Relaxed surfaces of TiGeSb (P4/nmm)

Miller indices refer to the conventional cell with roughly a = 3.7 Å, c = 8.2 Å. A slab's termination, or an adsorbate's site, needn't be the most stable one. Unless it was free, the lattice is the bulk crystal's, which may come from another functional.

A (001) slab with F added as an adsorbate (FGe16Sb16Ti16), relaxed in RPBE with the first 24 atoms held:
49
Lattice="7.5123 0 0 0 7.5123 0 0 0 29.4153" pbc="T T F"
Sb 2.817 2.817 6.213
Sb 6.573 2.817 6.213
Sb 2.817 6.573 6.213
Sb 6.573 6.573 6.213
Ti 0.939 0.939 7.208
Ti 4.695 0.939 7.208
Ti 0.939 4.695 7.208
Ti 4.695 4.695 7.208
Ge 2.817 0.939 9.309
Ge 6.573 0.939 9.309
Ge 0.939 2.817 9.309
Ge 4.695 2.817 9.309
Ge 2.817 4.695 9.309
Ge 6.573 4.695 9.309
Ge 0.939 6.573 9.309
Ge 4.695 6.573 9.309
Ti 2.817 2.817 11.34
Ti 6.573 2.817 11.34
Ti 2.817 6.573 11.34
Ti 6.573 6.573 11.34
Sb 0.939 0.939 12.482
Sb 4.695 0.939 12.482
Sb 0.939 4.695 12.482
Sb 4.695 4.695 12.482
Sb 2.818 2.818 14.437
Sb 6.572 2.818 14.437
Sb 2.818 6.572 14.437
Sb 6.572 6.572 14.437
Ti 0.939 0.939 15.573
Ti 4.695 0.939 15.593
Ti 0.939 4.695 15.593
Ti 4.695 4.695 15.57
Ge 2.809 0.939 17.622
Ge 6.582 0.939 17.622
Ge 0.939 2.809 17.622
Ge 4.695 2.826 17.621
Ge 2.826 4.695 17.621
Ge 6.565 4.695 17.621
Ge 0.939 6.582 17.622
Ge 4.695 6.565 17.621
Ti 2.847 2.847 19.715
Ti 6.544 2.847 19.715
Ti 2.847 6.544 19.715
Ti 6.544 6.544 19.715
Sb 0.939 0.939 20.702
Sb 4.695 0.939 20.685
Sb 0.939 4.695 20.685
Sb 4.695 4.695 20.911
F 0.939 0.939 22.691

A (001) slab with F added as an adsorbate (FGe16Sb16Ti16), relaxed in RPBE with the first 24 atoms held:
49
Lattice="7.5123 0 0 0 7.5123 0 0 0 29.4153" pbc="T T F"
Sb 2.817 2.817 6.213
Sb 6.573 2.817 6.213
Sb 2.817 6.573 6.213
Sb 6.573 6.573 6.213
Ti 0.939 0.939 7.208
Ti 4.695 0.939 7.208
Ti 0.939 4.695 7.208
Ti 4.695 4.695 7.208
Ge 2.817 0.939 9.309
Ge 6.573 0.939 9.309
Ge 0.939 2.817 9.309
Ge 4.695 2.817 9.309
Ge 2.817 4.695 9.309
Ge 6.573 4.695 9.309
Ge 0.939 6.573 9.309
Ge 4.695 6.573 9.309
Ti 2.817 2.817 11.34
Ti 6.573 2.817 11.34
Ti 2.817 6.573 11.34
Ti 6.573 6.573 11.34
Sb 0.939 0.939 12.482
Sb 4.695 0.939 12.482
Sb 0.939 4.695 12.482
Sb 4.695 4.695 12.482
Sb 2.818 2.817 14.435
Sb 6.573 2.817 14.433
Sb 6.574 6.573 14.436
Sb 2.816 6.573 14.463
Ti 0.924 0.955 15.578
Ti 4.71 0.953 15.578
Ti 0.924 4.679 15.578
Ti 4.71 4.681 15.578
Ge 2.817 0.949 17.574
Ge 6.573 0.946 17.644
Ge 0.933 2.817 17.646
Ge 4.701 2.817 17.643
Ge 2.817 4.686 17.574
Ge 6.573 4.688 17.644
Ge 0.93 6.573 17.572
Ge 4.705 6.573 17.574
Ti 2.817 6.573 19.571
Ti 2.819 2.817 19.727
Ti 6.573 6.573 19.724
Ti 6.572 2.817 19.998
Sb 1.015 0.864 20.667
Sb 4.619 0.862 20.67
Sb 1.015 4.77 20.667
Sb 4.619 4.773 20.67
F 6.572 2.817 21.902
